Relaxed surfaces of Mo2In2C (P63/mmc)

Miller indices refer to the conventional cell with roughly a = 3.1 Å, c = 19.4 Å. A slab's termination, or an adsorbate's site, needn't be the most stable one. Unless it was free, the lattice is the bulk crystal's, which may come from another functional.

A (0001) slab (2 C, 4 In and 4 Mo atoms), relaxed in r2SCAN:
10
Lattice="3.1496 0 0 -1.5748 2.7276 0 0 0 31.0752" pbc="T T F"
In 0 1.818 7.197
Mo 1.575 0.909 9.607
C 0 0 10.71
Mo 0 1.818 11.818
In 1.575 0.909 14.127
In 1.575 0.909 16.949
Mo 0 1.818 19.257
C 0 0 20.365
Mo 1.575 0.909 21.469
In 0 1.818 23.878

A (0001) slab with C added as an adsorbate (7 C, 12 In and 12 Mo atoms), relaxed in r2SCAN with the first 24 atoms held:
31
Lattice="0 5.4553 0 -4.7244 2.7276 0 0 0 31.0752" pbc="T T F"
In -3.15 1.818 5.947
In 0 1.818 5.947
In -1.575 4.546 5.947
Mo -1.575 0.909 8.357
Mo -3.15 3.637 8.357
Mo 0 3.637 8.357
C 0 0 9.46
C -1.575 2.728 9.46
C -3.15 5.455 9.46
Mo -3.15 1.818 10.568
Mo 0 1.818 10.568
Mo -1.575 4.546 10.568
In -1.575 0.909 12.877
In -3.15 3.637 12.877
In 0 3.637 12.877
In -1.575 0.909 15.699
In -3.15 3.637 15.699
In 0 3.637 15.699
Mo -3.15 1.818 18.007
Mo 0 1.818 18.007
Mo -1.575 4.546 18.007
C 0 0 19.115
C -1.575 2.728 19.115
C -3.15 5.455 19.115
Mo -1.575 0.909 20.229
Mo -3.15 3.637 20.219
Mo 0 3.637 20.219
In -3.261 1.883 22.514
In -1.574 4.417 22.514
In -4.612 4.61 22.514
C -1.574 0.909 23.357

A (0001) slab with O added as an adsorbate (6 C, 12 In, 12 Mo and 1 O atoms), relaxed in r2SCAN with the first 24 atoms held:
31
Lattice="0 5.4553 0 -4.7244 2.7276 0 0 0 31.0752" pbc="T T F"
In -3.15 1.818 5.947
In 0 1.818 5.947
In -1.575 4.546 5.947
Mo -1.575 0.909 8.357
Mo -3.15 3.637 8.357
Mo 0 3.637 8.357
C 0 0 9.46
C -1.575 2.728 9.46
C -3.15 5.455 9.46
Mo -3.15 1.818 10.568
Mo 0 1.818 10.568
Mo -1.575 4.546 10.568
In -1.575 0.909 12.877
In -3.15 3.637 12.877
In 0 3.637 12.877
In -1.575 0.909 15.699
In -3.15 3.637 15.699
In 0 3.637 15.699
Mo -3.15 1.818 18.007
Mo 0 1.818 18.007
Mo -1.575 4.546 18.007
C 0 0 19.115
C -1.575 2.728 19.115
C -3.15 5.455 19.115
Mo -1.583 0.914 20.232
Mo -3.142 3.641 20.232
Mo 0 3.628 20.232
In -3.138 1.812 22.579
In 0 1.832 22.579
In -1.586 4.539 22.579
O 0 0 23.696

A (0001) slab with O added as an adsorbate (6 C, 12 In, 12 Mo and 1 O atoms), relaxed in r2SCAN with the first 24 atoms held:
31
Lattice="0 5.4553 0 -4.7244 2.7276 0 0 0 31.0752" pbc="T T F"
In -3.15 1.818 5.947
In 0 1.818 5.947
In -1.575 4.546 5.947
Mo -1.575 0.909 8.357
Mo -3.15 3.637 8.357
Mo 0 3.637 8.357
C 0 0 9.46
C -1.575 2.728 9.46
C -3.15 5.455 9.46
Mo -3.15 1.818 10.568
Mo 0 1.818 10.568
Mo -1.575 4.546 10.568
In -1.575 0.909 12.877
In -3.15 3.637 12.877
In 0 3.637 12.877
In -1.575 0.909 15.699
In -3.15 3.637 15.699
In 0 3.637 15.699
Mo -3.15 1.818 18.007
Mo 0 1.818 18.007
Mo -1.575 4.546 18.007
C 0 0 19.115
C -1.575 2.728 19.115
C -3.15 5.455 19.115
Mo -1.574 0.909 20.171
Mo -3.15 3.636 20.244
Mo 0 3.638 20.244
In -3.125 1.804 22.558
In -0.024 1.804 22.557
In -1.575 4.574 22.557
O -1.574 0.909 23.767

A (0001) slab (6 C, 12 In and 12 Mo atoms), relaxed in HSE06+D4 with the first 24 atoms held:
30
Lattice="0 5.4553 0 -4.7244 2.7276 0 0 0 31.0752" pbc="T T F"
In -3.15 1.818 5.947
In 0 1.818 5.947
In -1.575 4.546 5.947
Mo -1.575 0.909 8.357
Mo -3.15 3.637 8.357
Mo 0 3.637 8.357
C 0 0 9.46
C -1.575 2.728 9.46
C -3.15 5.455 9.46
Mo -3.15 1.818 10.568
Mo 0 1.818 10.568
Mo -1.575 4.546 10.568
In -1.575 0.909 12.877
In -3.15 3.637 12.877
In 0 3.637 12.877
In -1.575 0.909 15.699
In -3.15 3.637 15.699
In 0 3.637 15.699
Mo -3.15 1.818 18.007
Mo 0 1.818 18.007
Mo -1.575 4.546 18.007
C 0 0 19.115
C -1.575 2.728 19.115
C -3.15 5.455 19.115
Mo -1.575 0.909 20.173
Mo -3.15 3.637 20.173
Mo 0 3.637 20.173
In -3.15 1.818 22.54
In 0 1.818 22.54
In -1.575 4.546 22.54

A (0001) slab with C added as an adsorbate (7 C, 12 In and 12 Mo atoms), relaxed in HSE06+D4 with the first 24 atoms held:
31
Lattice="0 5.4553 0 -4.7244 2.7276 0 0 0 31.0752" pbc="T T F"
In -3.15 1.818 5.947
In 0 1.818 5.947
In -1.575 4.546 5.947
Mo -1.575 0.909 8.357
Mo -3.15 3.637 8.357
Mo 0 3.637 8.357
C 0 0 9.46
C -1.575 2.728 9.46
C -3.15 5.455 9.46
Mo -3.15 1.818 10.568
Mo 0 1.818 10.568
Mo -1.575 4.546 10.568
In -1.575 0.909 12.877
In -3.15 3.637 12.877
In 0 3.637 12.877
In -1.575 0.909 15.699
In -3.15 3.637 15.699
In 0 3.637 15.699
Mo -3.15 1.818 18.007
Mo 0 1.818 18.007
Mo -1.575 4.546 18.007
C 0 0 19.115
C -1.575 2.728 19.115
C -3.15 5.455 19.115
Mo -1.575 0.909 20.178
Mo -3.15 3.637 20.175
Mo 0 3.637 20.175
In -3.278 1.892 22.419
In -1.576 4.404 22.421
In -4.602 4.618 22.421
C -1.579 0.912 23.157

A (0001) slab with O added as an adsorbate (6 C, 12 In, 12 Mo and 1 O atoms), relaxed in HSE06+D4 with the first 24 atoms held:
31
Lattice="0 5.4553 0 -4.7244 2.7276 0 0 0 31.0752" pbc="T T F"
In -3.15 1.818 5.947
In 0 1.818 5.947
In -1.575 4.546 5.947
Mo -1.575 0.909 8.357
Mo -3.15 3.637 8.357
Mo 0 3.637 8.357
C 0 0 9.46
C -1.575 2.728 9.46
C -3.15 5.455 9.46
Mo -3.15 1.818 10.568
Mo 0 1.818 10.568
Mo -1.575 4.546 10.568
In -1.575 0.909 12.877
In -3.15 3.637 12.877
In 0 3.637 12.877
In -1.575 0.909 15.699
In -3.15 3.637 15.699
In 0 3.637 15.699
Mo -3.15 1.818 18.007
Mo 0 1.818 18.007
Mo -1.575 4.546 18.007
C 0 0 19.115
C -1.575 2.728 19.115
C -3.15 5.455 19.115
Mo -1.587 0.916 20.185
Mo -3.137 3.644 20.185
Mo 0 3.623 20.185
In -3.151 1.819 22.482
In 0 1.817 22.482
In -1.574 4.547 22.482
O 0 0 23.61
